Relaxed point defects in Mg2Al7 (C2/m)

Each is one defect in a periodic cell, named by the atoms that it adds and removes. Nearby atoms may have rearranged, and its site needn't be the most stable one. Unless it was free, the lattice is the bulk crystal's, which may come from another functional.

One Mg vacancy (Al42Mg11), relaxed in r2SCAN:
53
Lattice="9.2425 -4.0501 -0.0227 -1.8285 6.0752 -8.2581 1.8285 6.0752 8.2581" pbc="T T T"
Al 6.485 2.031 -5.501
Al 1.92 4.11 -5.506
Al 4.63 4.107 -4.643
Al 0.055 6.068 -4.579
Al 7.368 0.003 -3.688
Al 2.752 2.036 -3.691
Al 7.375 4.057 -3.701
Al 2.789 6.08 -3.712
Al 5.543 2.041 -2.812
Al 0.937 4.051 -2.782
Al 5.554 6.077 -2.794
Al 0.931 8.101 -2.783
Mg 8.334 6.077 -1.852
Mg 8.323 -2.019 -1.848
Mg 3.709 0 -1.846
Mg 8.322 2.017 -1.844
Mg 3.719 4.032 -1.83
Mg 3.719 8.119 -1.832
Al 6.452 -0.001 -0.874
Al 1.852 2.02 -0.908
Al 6.476 4.043 -0.923
Al 1.86 6.076 -0.925
Al 6.475 8.11 -0.925
Al 1.851 10.133 -0.908
Al 9.237 -4.038 -0.013
Al 4.644 -1.958 0.045
Al 9.237 0 -0.017
Al 4.645 1.957 0.047
Al 9.219 4.038 -0.011
Al 4.621 6.077 -0.011
Al 7.346 -1.975 0.92
Al 2.814 0 0.924
Al 7.339 1.964 0.92
Al 2.762 4.04 0.906
Al 7.388 6.077 0.896
Al 2.761 8.105 0.903
Mg 0.916 2.019 1.833
Mg 5.531 4.043 1.816
Mg 0.907 6.072 1.829
Mg 5.53 8.107 1.815
Mg 0.92 10.133 1.834
Al 8.278 -0.004 2.74
Al 3.745 1.963 2.751
Al 8.312 4.042 2.76
Al 3.688 6.073 2.766
Al 6.46 1.959 3.614
Al 1.875 4.03 3.66
Al 6.483 6.07 3.653
Al 1.882 8.113 3.663
Al 9.205 2.025 4.555
Al 4.58 4.05 4.568
Al 7.371 4.04 5.442
Al 2.752 6.079 5.47

One Al vacancy (Al41Mg12), relaxed in r2SCAN:
53
Lattice="9.2425 -4.0501 -0.0227 -1.8285 6.0752 -8.2581 1.8285 6.0752 8.2581" pbc="T T T"
Al 1.829 4.067 -5.492
Al 6.421 2.034 -5.44
Al 4.636 4.064 -4.572
Al 0.028 6.079 -4.582
Al 7.402 -0.034 -3.677
Al 2.759 2.042 -3.685
Al 7.4 4.089 -3.676
Al 2.746 6.082 -3.675
Al 5.573 2.037 -2.788
Al 0.924 4.036 -2.767
Al 5.562 6.083 -2.782
Al 0.916 8.124 -2.778
Mg 3.752 -0.002 -1.863
Mg 8.394 -2.16 -1.755
Mg 8.339 2.028 -1.845
Mg 3.714 4.057 -1.835
Mg 8.386 6.202 -1.761
Mg 3.701 8.097 -1.845
Al 6.507 -0.023 -0.933
Al 1.919 2.01 -0.939
Al 6.488 4.074 -0.938
Al 1.85 6.078 -0.917
Al 6.409 8.097 -0.9
Al 1.911 10.141 -0.945
Al 4.621 -2.025 -0.011
Al 4.66 2.025 -0.025
Al 0.002 4.02 0
Al 9.241 4.08 -0.023
Al 4.582 6.075 0.002
Al 7.332 -2.041 0.922
Al 2.834 0.003 0.877
Al 7.393 2.022 0.895
Al 2.754 4.026 0.915
Al 7.323 6.09 0.916
Al 2.736 8.123 0.91
Mg 0.857 1.898 1.738
Mg 0.848 10.26 1.732
Mg 5.541 0.003 1.822
Mg 5.529 4.043 1.812
Mg 0.903 6.072 1.822
Mg 5.49 8.102 1.841
Al 8.318 4.065 2.745
Al 8.326 -0.024 2.755
Al 3.681 2.018 2.759
Al 3.67 6.063 2.765
Al 6.497 2.018 3.652
Al 1.842 4.012 3.654
Al 6.483 6.059 3.662
Al 1.84 8.134 3.654
Al 4.606 4.036 4.549
Al 9.214 2.021 4.559
Al 2.821 6.067 5.417
Al 7.413 4.033 5.47
